Relaxed structures from a DFT study of one H2 molecule in organosilicate glass (SiCOH) with two methyl groups to three Si (modelled as Si27C18O45H54)

They can include metastable forms, forms that only their symmetry keeps from distorting, and reference structures, such as a clean host or a free molecule. Many lattices were held, and may come from another functional. Learned potentials proposed many of the starting structures, and made any amorphous part.

A cell of the film with one added H2 (18 C, 56 H, 45 O and 27 Si atoms), relaxed in r2SCAN+rVV10:
146
Lattice="12.2926 -0.1886 -0.4651 -0.1906 12.2777 -0.1508 -0.4662 -0.141 12.1896" pbc="T T T"
Si 6.285 10.07 -0.35
C 3.117 7.01 -0.171
O 11.082 10.411 -0.247
O 5.171 8.931 -0.122
O 10.502 2.523 -0.034
H 8.965 5.2 0.004
Si 2.171 11.314 -0.019
Si 5.028 0.504 0.079
H 2.115 6.767 0.193
H 10.7 5.222 0.318
H 3.812 6.279 0.256
Si 3.629 8.701 0.319
H 8.766 12.031 0.286
O 0.831 2.404 0.372
O 3.564 0.029 0.581
O 5.518 3.637 0.636
C 9.729 5.53 0.718
Si 11.795 2.016 0.82
O 7.999 2.648 0.795
Si 9.619 7.339 0.915
O 7.166 10.213 1.005
Si 11.849 11.158 0.958
O 11.621 0.431 1.143
O 1.155 11.185 1.225
O 5.866 1.133 1.324
Si 6.521 2.633 1.44
O 8.117 7.774 1.396
H 9.557 4.992 1.652
O 3.465 8.955 1.905
O 10.667 7.94 2.034
Si 7.666 9.156 2.127
H 12.061 4.024 2.223
C 11.945 2.949 2.397
O 11.468 10.472 2.369
H 1.932 6.393 2.819
H 7.368 0.08 2.923
H 0.758 7.719 2.888
O 8.977 9.752 2.885
H 2.524 0.439 3.05
H 11.054 2.804 3.017
O 6.623 3.076 2.978
Si 10.542 9.281 2.974
H 3.573 3.384 3.076
O 6.486 8.908 3.179
H 0.522 2.791 3.431
C 1.645 7.297 3.369
Si 3.068 8.461 3.4
H 4.192 4.989 3.511
H 9.028 4.507 3.795
C 4.057 3.963 3.871
C 7.606 0.101 3.989
O 4.339 7.646 4.016
C 2.298 0.318 4.112
H 7.946 11.458 4.085
H 1.232 0.09 4.215
H 8.29 0.938 4.175
Si 5.684 3.229 4.317
O 2.748 9.784 4.287
O 6.734 6.586 4.38
H 1.368 6.982 4.381
Si 5.891 7.975 4.372
O 4.73 11.526 4.389
H 9.722 5.974 4.507
H 2.502 1.268 4.62
H 3.38 3.993 4.731
C 9.124 5.082 4.723
C 11.076 8.963 4.701
Si 3.15 11.297 4.736
Si 6.104 0.259 5.024
O 5.492 1.772 4.998
H 10.402 8.279 5.225
H -0.207 8.73 5.18
H 11.101 9.903 5.261
O 6.516 4.155 5.359
H 9.675 4.465 5.439
Si 7.443 5.492 5.352
C 5.973 8.833 5.983
H 5.348 9.728 5.951
H 9.489 11.39 5.984
H 6.991 9.14 6.236
O 2.965 11.404 6.346
O 6.504 -0.088 6.562
H 9.107 11.168 6.583
H 8.391 2.18 6.653
H 4.491 5.222 6.72
H 5.612 8.19 6.791
O 7.489 6.087 6.854
H 11.922 0.468 7.336
H 3.536 3.901 7.419
C 4.066 4.832 7.649
C 8.83 2.215 7.656
H 9.466 3.104 7.716
H 11.757 11.062 7.73
H 9.467 1.334 7.775
H 3.222 8.65 7.778
Si 3.168 11.087 7.918
H 3.333 5.556 8.022
H 1.561 9.231 7.96
Si 6.201 11.797 7.965
C 2.593 9.381 8.299
O 7.301 10.656 8.304
O 4.735 11.235 8.319
H 9.96 5.846 8.416
Si 7.588 6.442 8.435
O 6.393 3.366 8.479
O 7.601 8.056 8.575
C -0.321 0.014 8.686
H 11.067 -0.011 8.817
O 2.537 -0.061 8.9
Si 7.483 2.253 8.913
Si 5.362 4.537 8.919
O 6.732 0.815 9.017
C 9.135 5.725 9.128
O 6.243 5.888 9.178
H 9.026 4.66 9.345
H 11.437 7.674 9.297
Si 7.705 9.474 9.323
H 2.634 9.173 9.372
Si 1.185 0.352 9.684
O 9.239 9.719 9.781
H 11.453 3.941 9.935
H 0.658 4.933 9.884
C 11.741 8.423 10.035
H 0.004 9.4 9.986
O 1.277 1.924 10.084
H 9.416 6.217 10.062
O 4.628 4.102 10.3
O 8.069 2.627 10.395
O 6.73 9.485 10.603
C 0.159 4.442 10.726
H 2.663 6.736 10.931
Si 10.258 9.096 10.884
O 0.897 11.753 10.904
H 9.224 -0.251 11.023
H 7.471 -0.159 11.189
O 4.407 1.565 11.177
H 0.137 8.134 11.203
Si 1.113 2.982 11.311
Si 4.164 3.156 11.502
H 0.029 5.185 11.518
O 5.135 11.363 11.503
C 8.414 0.116 11.66
O 9.475 7.91 11.678
Si 8.509 1.932 11.806
O 2.602 3.413 11.819
O 2.278 9.717 11.766

A cell of the film with one added H2 (18 C, 56 H, 45 O and 27 Si atoms), relaxed in r2SCAN+rVV10:
146
Lattice="12.2926 -0.1886 -0.4651 -0.1906 12.2777 -0.1508 -0.4662 -0.141 12.1896" pbc="T T T"
Si 6.316 10.129 -0.292
O 11.043 10.488 -0.33
O 10.459 2.616 -0.087
O 5.206 8.984 -0.073
H 8.998 5.236 0.044
Si 2.18 11.345 -0.021
Si 5.014 0.54 0.142
H 3.873 6.318 0.13
H 2.169 6.777 0.05
O 0.788 2.542 0.31
H 10.741 5.307 0.294
Si 3.647 8.728 0.292
H 8.759 12.094 0.254
O 5.497 3.688 0.619
O 3.561 0.04 0.652
C 9.778 5.597 0.723
Si 11.762 2.111 0.753
O 7.973 2.704 0.775
Si 9.63 7.405 0.901
Si 11.809 11.236 0.873
O 11.623 0.516 1.019
O 7.209 10.258 1.059
O 1.112 11.198 1.179
O 5.845 1.201 1.373
Si 6.505 2.703 1.44
O 8.133 7.808 1.422
H 9.654 5.072 1.673
O 3.416 8.919 1.877
O 10.702 8.042 1.975
H 12.038 4.072 2.222
Si 7.675 9.175 2.175
O 11.366 10.613 2.291
C 11.911 2.993 2.36
H 1.891 6.384 2.891
H 0.728 7.721 2.897
Si 10.567 9.361 2.944
H 7.443 0.068 2.954
H 2.534 0.467 2.993
H 11.018 2.835 2.975
O 6.623 3.167 2.971
O 8.973 9.729 2.987
H 3.576 3.432 3.056
O 6.462 8.925 3.186
H 0.484 2.807 3.381
C 1.607 7.312 3.401
Si 3.041 8.463 3.386
H 4.167 5.033 3.543
H 9.036 4.567 3.829
C 4.044 3.995 3.872
C 7.642 0.139 4.026
O 4.313 7.654 4.005
C 2.303 0.343 4.054
H 1.237 0.109 4.152
H 8.281 1.014 4.197
O 2.747 9.811 4.244
H 8.015 11.531 4.176
Si 5.677 3.272 4.311
O 4.738 11.556 4.334
O 6.711 6.609 4.386
H 1.321 7.046 4.424
Si 5.86 7.992 4.376
H 2.498 1.293 4.564
H 9.698 6.038 4.562
C 11.273 9.064 4.608
H 3.357 3.991 4.724
Si 3.157 11.326 4.683
C 9.112 5.134 4.763
Si 6.1 0.285 5.005
O 5.496 1.8 4.96
H 10.989 8.089 5.008
H 0.074 9.299 5.022
H 10.934 9.832 5.311
O 6.501 4.183 5.374
Si 7.418 5.526 5.371
H 9.663 4.52 5.482
H 5.303 9.752 5.942
C 5.923 8.854 5.986
H 6.938 9.158 6.252
O 2.975 11.437 6.292
O 6.451 -0.067 6.554
H 8.37 2.188 6.631
H 4.433 5.257 6.701
H 5.549 8.217 6.792
O 7.447 6.137 6.867
H 10.014 8.058 7.044
H 11.804 0.508 7.402
H 3.494 3.909 7.371
C 8.799 2.201 7.639
C 4.016 4.84 7.622
H 10.087 8.553 7.594
H 9.459 3.071 7.714
H 9.408 1.301 7.759
H 3.14 8.695 7.752
H 11.689 11.1 7.79
H 1.487 9.304 7.898
Si 3.124 11.135 7.872
H 3.277 5.548 8.014
Si 6.151 11.818 7.957
C 11.907 -0.136 8.281
C 2.514 9.44 8.256
O 7.249 10.675 8.295
O 4.681 11.264 8.317
O 6.357 3.376 8.409
H 9.899 5.865 8.431
Si 7.525 6.47 8.454
O 7.478 8.077 8.628
O 2.478 0.008 8.808
H 11.033 0.016 8.925
Si 7.439 2.27 8.881
Si 5.32 4.53 8.88
O 6.684 0.836 9.009
C 9.077 5.76 9.148
O 6.187 5.878 9.176
H 2.532 9.239 9.331
Si 7.666 9.508 9.325
H 8.96 4.699 9.384
H 11.496 7.595 9.419
Si 1.168 0.41 9.665
O 9.23 9.718 9.702
H 11.489 4.039 9.798
H 0.716 5.003 9.772
H -0.009 9.374 9.95
O 1.268 1.986 10.047
H 9.366 6.265 10.072
C 11.747 8.436 10.073
O 4.606 4.066 10.258
O 8.003 2.676 10.362
C 0.189 4.535 10.61
O 6.765 9.577 10.655
H 2.744 6.826 10.816
Si 10.234 9.135 10.842
O 0.957 11.819 10.891
H 9.201 -0.183 10.985
H 7.449 -0.1 11.167
O 4.362 1.575 11.218
Si 1.103 3.072 11.249
H 0.145 8.262 11.304
H 0.046 5.296 11.383
Si 4.139 3.176 11.496
C 8.395 0.18 11.63
O 5.15 11.414 11.576
O 9.43 7.975 11.652
Si 8.471 1.997 11.772
O 2.583 3.473 11.8
O 2.306 9.759 11.751
C 2.708 6.912 11.907

A cell of the film with one added H2 (18 C, 56 H, 45 O and 27 Si atoms), relaxed in r2SCAN+rVV10:
146
Lattice="12.0639 -0.3809 0.3076 -0.384 12.4813 -0.1706 0.303 -0.1637 11.7878" pbc="T T T"
H 4.94 11.086 0.248
Si 6.736 0.644 0.338
O 5.474 1.658 0.305
Si 3.968 2.253 0.293
H 10.937 2.494 0.268
C 11.913 2.98 0.333
H 6.668 10.693 0.329
H 0.513 2.694 0.587
Si 7.494 5.068 0.636
O 8.876 8.967 0.597
O 11.616 11.806 0.628
C 5.904 11.409 0.653
O 2.928 1.116 0.818
O 2.277 8.042 0.84
O 0.251 9.705 0.885
O 1.253 5.605 0.985
Si 11.81 4.638 1.122
O 8.101 6.488 1.089
O 8.413 3.813 1.151
O 7.824 1.207 1.41
O 3.878 3.442 1.397
O 6.06 4.899 1.361
Si 0.048 11.189 1.5
O 3.756 6.063 1.607
Si 2.263 6.658 1.666
H 5.85 11.33 1.744
Si 8.549 7.888 1.779
Si 4.602 4.747 1.992
Si 8.345 2.527 2.138
O 1.468 11.71 2.085
H 10.875 7.362 2.318
Si 2.591 0.675 2.356
O 11.121 4.595 2.599
O 7.284 8.535 2.602
O 9.847 2.286 2.728
C 9.98 7.625 2.886
O 1.549 1.749 3.009
O 11.021 10.799 2.988
H 4.848 1.335 3.104
H 4.221 12.064 3.098
O 1.825 6.902 3.2
C 4.123 0.559 3.377
O 7.391 2.842 3.421
H 10.204 8.538 3.439
Si 10.57 3.465 3.61
O 4.687 4.592 3.61
H 9.79 6.822 3.604
O 5.705 6.955 3.995
H 8.93 0.033 4.092
Si 6.629 8.287 4.051
H 8.285 10.789 4.195
H 3.891 0.705 4.434
Si 0.69 1.958 4.38
O 3.016 8.967 4.376
O 11.768 2.853 4.48
Si 1.873 7.814 4.521
O 5.636 9.51 4.467
Si 10.641 11.376 4.466
O 9.413 4.076 4.588
C 8.832 11.667 4.553
Si 5.488 5.51 4.679
O 0.425 8.47 4.74
Si 7.862 3.577 4.807
O 11.856 0.255 4.95
O 6.925 4.877 5.039
O 7.806 8.094 5.131
Si 4.252 9.443 5.335
H 2.464 3.125 5.603
O 11.12 10.293 5.571
H 2.969 11.497 5.624
H 8.514 11.857 5.583
C 1.767 2.311 5.83
O 2.279 6.9 5.814
O 4.626 5.665 6.039
H 4.677 11.792 6
H 2.348 1.435 6.136
H 6.7 1.923 6.147
Si 11.529 8.833 6.131
C 3.858 11.074 6.102
C 7.657 2.448 6.24
H 8.449 1.697 6.305
O 10.188 7.929 6.292
O 4.415 8.282 6.492
Si 8.59 8.061 6.55
H 1.156 2.619 6.685
Si 3.671 6.829 6.674
H 7.631 3.02 7.172
H 8.367 5.703 7.158
H 3.643 10.948 7.167
O 8.304 9.495 7.266
H 1.201 10.126 7.266
C 0.376 9.417 7.411
C 8.048 6.654 7.597
H 6.959 6.621 7.712
H 0.804 8.472 7.759
H 5.732 11.144 8.144
H 12.058 6.017 8.282
C 3.389 6.457 8.447
H 0.221 -0.012 8.514
H 9.056 2.359 8.523
H 11.803 9.429 8.517
H 10.71 1.742 8.633
H 3.037 5.429 8.575
H 8.501 6.744 8.589
H 5.576 9.432 8.562
Si 7.908 10.181 8.676
O 8.666 11.63 8.712
C 6.087 10.365 8.824
H 2.653 7.129 8.899
H 10.95 4.828 8.968
H 0.615 5.111 9.018
H 4.326 6.559 9.005
C 9.788 1.914 9.197
C 11.846 5.425 9.177
H 1.25 12.065 9.333
C 0.667 0.092 9.51
H 0.854 1.155 9.694
H 3.773 1.85 9.684
H 2.13 10.149 9.731
H 5.797 10.648 9.838
O 8.445 9.242 9.901
Si 9.177 0.361 9.968
H 10.005 2.641 9.988
H 4.575 3.391 10.032
H 8.592 4.911 10.103
H 6.944 5.539 10.21
H 7.24 3.789 10.327
C 3.828 2.679 10.398
H 2.857 3.185 10.413
O 10.274 7.416 10.416
H 3.59 9.442 10.432
O 7.715 0.571 10.646
C 7.626 4.778 10.6
Si 11.57 6.464 10.672
O 0.791 7.788 10.686
C 2.636 9.923 10.675
O 10.859 9.97 10.67
H 0.548 3.298 10.796
Si 9.69 8.862 10.857
Si 11.225 11.536 10.955
O 10.219 -0.096 11.14
H 5.996 7.98 11.224
H 2.85 10.865 11.191
H 5.479 7.662 11.659
Si 1.609 8.777 11.687
O 11.277 5.516 11.968

A cell of the film with one added H2 (18 C, 56 H, 45 O and 27 Si atoms), relaxed in r2SCAN+rVV10:
146
Lattice="12.0639 -0.3809 0.3076 -0.384 12.4813 -0.1706 0.303 -0.1637 11.7878" pbc="T T T"
Si 1.294 8.932 -0.082
O 5.462 1.657 0.23
H 4.923 11.09 0.17
Si 6.725 0.644 0.285
Si 3.956 2.251 0.281
H 10.9 2.498 0.264
C 11.876 2.984 0.342
H 6.65 10.691 0.253
H 0.469 2.695 0.601
O 8.88 8.965 0.606
C 5.887 11.405 0.582
Si 7.481 5.072 0.65
O 11.606 11.814 0.65
O 2.932 1.099 0.808
O 2.248 8.031 0.873
O 0.236 9.708 0.891
O 1.207 5.602 1.017
Si 11.766 4.639 1.137
O 8.104 6.484 1.111
O 8.387 3.804 1.153
O 7.788 1.199 1.385
O 3.896 3.411 1.418
O 6.048 4.914 1.378
Si 0.043 11.19 1.514
O 3.721 6.032 1.602
Si 2.237 6.642 1.688
H 5.829 11.318 1.672
Si 8.563 7.886 1.79
Si 4.589 4.738 2.003
Si 8.313 2.51 2.128
O 1.472 11.701 2.087
Si 2.602 0.663 2.349
H 10.897 7.372 2.318
O 11.061 4.585 2.606
O 7.304 8.535 2.619
O 9.814 2.261 2.715
C 10.001 7.624 2.889
O 1.565 1.741 3.002
O 11.025 10.796 3.008
H 4.87 1.307 3.076
H 4.226 12.041 3.093
O 1.825 6.881 3.23
C 4.139 0.543 3.362
O 7.354 2.816 3.412
H 10.22 8.534 3.45
Si 10.535 3.434 3.607
O 4.669 4.601 3.623
H 9.818 6.813 3.6
O 5.734 6.946 4.016
H 8.95 0.059 4.119
Si 6.655 8.281 4.069
H 8.295 10.815 4.213
H 3.914 0.704 4.419
Si 0.702 1.954 4.369
O 11.752 2.819 4.446
O 3.058 8.943 4.366
Si 1.893 7.815 4.533
O 5.667 9.505 4.49
Si 10.654 11.379 4.486
O 9.38 4.013 4.606
C 8.847 11.688 4.575
Si 5.486 5.503 4.693
O 0.463 8.513 4.743
Si 7.825 3.526 4.811
O 11.897 0.24 4.969
O 6.907 4.837 5.056
O 7.838 8.09 5.143
Si 4.274 9.437 5.341
H 2.459 3.181 5.56
O 11.113 10.293 5.596
H 2.956 11.472 5.61
H 8.533 11.874 5.606
C 1.778 2.359 5.808
H 11.4 5.581 5.778
O 2.287 6.917 5.841
H 11.954 5.103 5.918
H 4.66 11.802 5.968
H 2.379 1.5 6.126
H 6.64 1.86 6.119
O 4.627 5.669 6.053
Si 11.55 8.839 6.143
C 3.855 11.072 6.088
C 7.597 2.382 6.23
H 8.386 1.629 6.299
O 10.226 7.906 6.286
O 4.431 8.287 6.51
Si 8.629 8.047 6.557
H 1.167 2.671 6.662
Si 3.681 6.837 6.694
H 7.559 2.944 7.168
H 8.435 5.692 7.17
H 3.651 10.959 7.157
O 8.365 9.482 7.278
H 1.2 10.143 7.297
C 0.387 9.419 7.43
C 8.087 6.637 7.598
H 6.997 6.583 7.688
H 0.829 8.477 7.766
H 0.019 6.409 8
H 5.816 11.183 8.032
H 0.268 -0.023 8.533
H 9.091 2.358 8.478
C 3.398 6.462 8.466
H 11.804 9.411 8.537
H 5.597 9.491 8.5
H 10.749 1.758 8.626
H 3.034 5.437 8.588
H 8.516 6.739 8.599
Si 7.943 10.196 8.666
O 8.716 11.638 8.698
C 6.123 10.418 8.751
H 2.668 7.139 8.921
H 10.943 4.851 8.952
H 0.597 5.103 9.043
H 4.336 6.549 9.025
C 9.815 1.928 9.172
C 11.841 5.431 9.191
H 1.282 12.07 9.382
C 0.697 0.092 9.536
H 0.876 1.158 9.713
H 3.693 1.909 9.683
H 2.137 10.129 9.749
H 5.803 10.746 9.742
Si 9.206 0.377 9.948
O 8.44 9.271 9.918
H 10.011 2.665 9.957
H 4.51 3.437 10.044
H 8.582 4.911 10.12
H 6.952 5.584 10.227
H 7.198 3.825 10.332
C 3.77 2.72 10.414
O 10.267 7.431 10.414
H 2.803 3.229 10.469
H 3.591 9.42 10.46
O 7.736 0.583 10.61
C 7.611 4.801 10.614
Si 11.554 6.467 10.683
O 0.78 7.783 10.704
C 2.637 9.905 10.696
O 10.857 9.983 10.683
H 0.522 3.304 10.81
Si 9.688 8.875 10.865
Si 11.233 11.547 10.967
O 10.237 -0.07 11.134
H 2.852 10.848 11.209
O 11.245 5.522 11.978

A cell of the film with one added H2 (18 C, 56 H, 45 O and 27 Si atoms), relaxed in r2SCAN+rVV10:
146
Lattice="12.0639 -0.3809 0.3076 -0.384 12.4813 -0.1706 0.303 -0.1637 11.7878" pbc="T T T"
H 4.923 11.086 0.218
Si 6.727 0.638 0.333
O 5.468 1.657 0.286
Si 3.959 2.249 0.309
H 10.93 2.484 0.275
C 11.903 2.978 0.32
H 6.649 10.687 0.321
H 0.516 2.7 0.569
Si 7.483 5.069 0.643
O 8.878 8.965 0.613
C 5.883 11.404 0.638
O 11.645 11.816 0.642
O 2.277 8.028 0.833
O 2.932 1.108 0.85
O 0.268 9.708 0.891
O 1.249 5.597 0.97
O 8.392 3.797 1.129
Si 11.803 4.639 1.101
O 8.121 6.475 1.101
O 7.806 1.193 1.418
O 3.889 3.436 1.415
O 6.059 4.917 1.389
Si 0.062 11.189 1.513
O 3.742 6.053 1.647
Si 2.25 6.65 1.668
H 5.814 11.323 1.727
Si 8.568 7.876 1.79
Si 4.602 4.743 2.019
Si 8.329 2.522 2.13
O 1.475 11.706 2.121
H 10.899 7.355 2.318
Si 2.589 0.677 2.389
O 11.105 4.601 2.573
O 7.303 8.507 2.624
O 9.833 2.291 2.719
C 10.006 7.618 2.889
O 1.534 1.745 3.028
O 11.02 10.789 2.985
H 4.841 1.358 3.124
O 1.778 6.9 3.191
H 4.223 12.09 3.152
C 4.12 0.585 3.414
O 7.374 2.848 3.41
H 10.232 8.533 3.437
Si 10.555 3.479 3.591
O 4.694 4.572 3.635
H 9.821 6.818 3.61
H 8.886 -0.011 4.05
O 5.788 6.893 4.049
Si 6.666 8.255 4.081
H 8.277 10.735 4.118
Si 0.649 1.96 4.382
O 3.036 8.928 4.356
H 3.892 0.751 4.47
O 11.752 2.872 4.466
Si 1.863 7.808 4.513
O 5.649 9.461 4.485
Si 10.609 11.371 4.452
C 8.792 11.62 4.505
O 9.394 4.096 4.562
Si 5.497 5.459 4.726
O 0.438 8.507 4.743
Si 7.872 3.522 4.816
O 11.786 0.273 4.93
O 6.885 4.761 5.153
O 7.854 8.112 5.155
Si 4.255 9.41 5.334
H 8.443 11.789 5.528
H 2.406 3.106 5.645
O 11.101 10.308 5.572
H 2.962 11.461 5.608
O 2.254 6.888 5.807
C 1.702 2.293 5.853
H 6.966 1.614 6.027
H 4.672 11.772 5.955
O 4.596 5.645 6.057
Si 11.543 8.861 6.141
C 3.86 11.051 6.08
H 2.277 1.413 6.16
C 7.806 2.298 6.186
H 8.72 1.702 6.253
O 10.224 7.931 6.328
O 4.392 8.26 6.505
Si 8.626 8.076 6.58
H 1.079 2.595 6.702
Si 3.638 6.811 6.68
H 7.642 2.804 7.141
H 4.757 3.275 7.093
H 8.369 5.723 7.188
H 3.661 10.94 7.151
H 4.796 2.575 7.345
O 8.355 9.518 7.288
H 1.208 10.195 7.267
C 0.4 9.469 7.413
C 8.061 6.677 7.624
H 6.97 6.659 7.731
H 0.848 8.532 7.757
H 5.811 11.229 8.079
H 12.032 6.062 8.258
C 3.344 6.43 8.448
H 0.223 0 8.529
H 5.597 9.524 8.505
H 11.821 9.463 8.522
H 9.069 2.405 8.572
H 2.987 5.402 8.564
H 8.506 6.763 8.619
H 10.731 1.81 8.694
Si 7.942 10.225 8.682
O 8.717 11.666 8.72
C 6.121 10.446 8.777
H 10.921 4.874 8.939
H 2.612 7.1 8.909
H 0.587 5.137 8.973
H 4.283 6.518 9.008
C 11.823 5.461 9.148
C 9.799 1.96 9.249
H 1.259 12.075 9.338
C 0.677 0.103 9.522
H 0.867 1.165 9.705
H 3.675 1.842 9.724
H 2.135 10.156 9.738
H 5.803 10.747 9.777
O 8.443 9.292 9.926
Si 9.202 0.388 9.991
H 4.521 3.368 10.025
H 9.996 2.678 10.053
H 8.547 4.917 10.099
H 6.92 5.59 10.237
H 7.168 3.831 10.331
C 3.774 2.675 10.428
O 10.266 7.44 10.414
H 3.596 9.439 10.426
H 2.816 3.201 10.475
C 7.586 4.805 10.609
O 7.729 0.568 10.652
Si 11.562 6.482 10.657
O 0.785 7.801 10.68
C 2.646 9.921 10.677
O 10.864 9.986 10.695
H 0.52 3.289 10.775
Si 9.688 8.884 10.872
Si 11.241 11.551 10.974
O 10.24 -0.072 11.166
H 2.865 10.859 11.198
Si 1.615 8.775 11.685
O 11.277 5.517 11.942

A cell of the film with one added H2 (18 C, 56 H, 45 O and 27 Si atoms), relaxed in r2SCAN+rVV10:
146
Lattice="12.0639 -0.3809 0.3076 -0.384 12.4813 -0.1706 0.303 -0.1637 11.7878" pbc="T T T"
H 4.908 11.14 0.052
Si 6.702 0.696 0.23
H 6.631 10.743 0.189
Si 3.935 2.293 0.292
H 10.885 2.482 0.26
C 11.864 2.963 0.322
C 5.856 11.452 0.501
H 0.461 2.67 0.574
O 8.901 8.99 0.641
Si 7.479 5.096 0.668
O 11.608 11.805 0.661
O 2.935 1.113 0.803
O 2.259 7.996 0.844
O 0.259 9.693 0.874
O 1.212 5.573 1.002
Si 11.767 4.616 1.121
O 8.1 6.515 1.106
O 8.401 3.835 1.161
O 7.722 1.25 1.371
O 6.066 4.93 1.432
O 3.956 3.369 1.511
Si 0.064 11.17 1.507
O 3.722 5.996 1.608
H 5.761 11.355 1.587
Si 2.24 6.616 1.674
Si 8.573 7.899 1.812
Si 8.294 2.535 2.126
Si 4.61 4.73 2.056
O 1.494 11.689 2.068
Si 2.614 0.656 2.341
H 10.897 7.333 2.317
O 11.071 4.557 2.594
O 9.791 2.249 2.71
O 7.322 8.547 2.655
C 10.012 7.599 2.9
H 4.904 1.259 3.047
O 1.572 1.721 3.005
O 11.056 10.755 3.011
H 4.21 12.006 3.106
O 1.823 6.871 3.212
C 4.152 0.523 3.35
O 7.35 2.848 3.417
H 10.256 8.5 3.464
Si 10.537 3.412 3.597
H 9.819 6.788 3.607
O 4.68 4.622 3.676
H 8.976 0.039 4.101
O 5.758 6.955 4.056
Si 6.675 8.291 4.107
H 8.307 10.793 4.167
H 3.934 0.715 4.404
Si 0.702 1.928 4.369
O 11.748 2.791 4.441
O 3.072 8.924 4.359
Si 1.907 7.795 4.522
O 5.679 9.508 4.53
Si 10.666 11.342 4.481
C 8.86 11.657 4.549
O 9.399 4.01 4.606
Si 5.512 5.515 4.74
O 0.476 8.486 4.745
Si 7.842 3.532 4.821
O 11.903 0.208 4.962
O 6.932 4.843 5.095
O 7.86 8.1 5.178
Si 4.268 9.435 5.352
H 2.446 3.153 5.579
O 11.113 10.258 5.597
H 2.92 11.456 5.605
H 8.532 11.833 5.579
C 1.769 2.325 5.816
O 2.3 6.887 5.822
H 4.624 11.815 5.932
H 2.371 1.465 6.127
H 6.676 1.82 6.079
O 4.659 5.681 6.104
Si 11.566 8.809 6.148
C 3.831 11.076 6.077
C 7.621 2.358 6.215
H 8.422 1.616 6.276
O 10.254 7.861 6.305
O 4.405 8.296 6.534
Si 8.662 8.029 6.586
H 1.152 2.626 6.669
Si 3.675 6.836 6.711
H 7.558 2.893 7.168
H 8.41 5.678 7.208
H 3.646 10.982 7.151
O 8.44 9.466 7.315
H 1.22 10.131 7.289
C 0.408 9.407 7.429
C 8.09 6.634 7.631
H 6.999 6.609 7.727
H 0.851 8.469 7.777
H 5.849 11.035 7.864
H 5.249 1.172 8.341
H 11.982 6.047 8.277
H 9.159 2.344 8.43
H 0.297 -0.046 8.541
C 3.358 6.462 8.476
H 11.824 9.404 8.534
H 10.81 1.732 8.603
H 2.999 5.434 8.591
H 8.526 6.732 8.63
H 5.641 9.427 8.564
Si 7.968 10.192 8.678
C 6.145 10.39 8.695
O 8.726 11.641 8.704
H 5.774 1.075 8.861
H 2.617 7.133 8.92
H 10.888 4.848 8.964
H 0.558 5.123 8.98
C 9.873 1.92 9.138
H 4.286 6.553 9.053
C 11.787 5.44 9.166
H 1.304 12.07 9.409
C 0.714 0.085 9.547
H 5.785 10.851 9.618
H 0.883 1.154 9.713
H 2.156 10.102 9.726
H 3.32 2.164 9.793
Si 9.236 0.392 9.936
H 10.069 2.67 9.912
O 8.431 9.291 9.96
H 4.443 3.505 10.064
H 8.537 4.91 10.125
H 6.911 5.587 10.251
H 7.156 3.829 10.372
O 10.254 7.437 10.44
H 3.608 9.391 10.44
C 3.648 2.909 10.524
O 7.768 0.642 10.583
C 7.575 4.807 10.636
H 2.809 3.576 10.744
Si 11.539 6.463 10.677
O 0.776 7.767 10.685
C 2.654 9.876 10.673
O 10.863 9.985 10.687
H 0.498 3.277 10.785
Si 9.688 8.887 10.893
Si 11.243 11.547 10.975
O 10.25 -0.061 11.134
H 2.868 10.819 11.189
Si 1.609 8.744 11.685
O 5.733 1.53 11.893
O 11.249 5.506 11.967
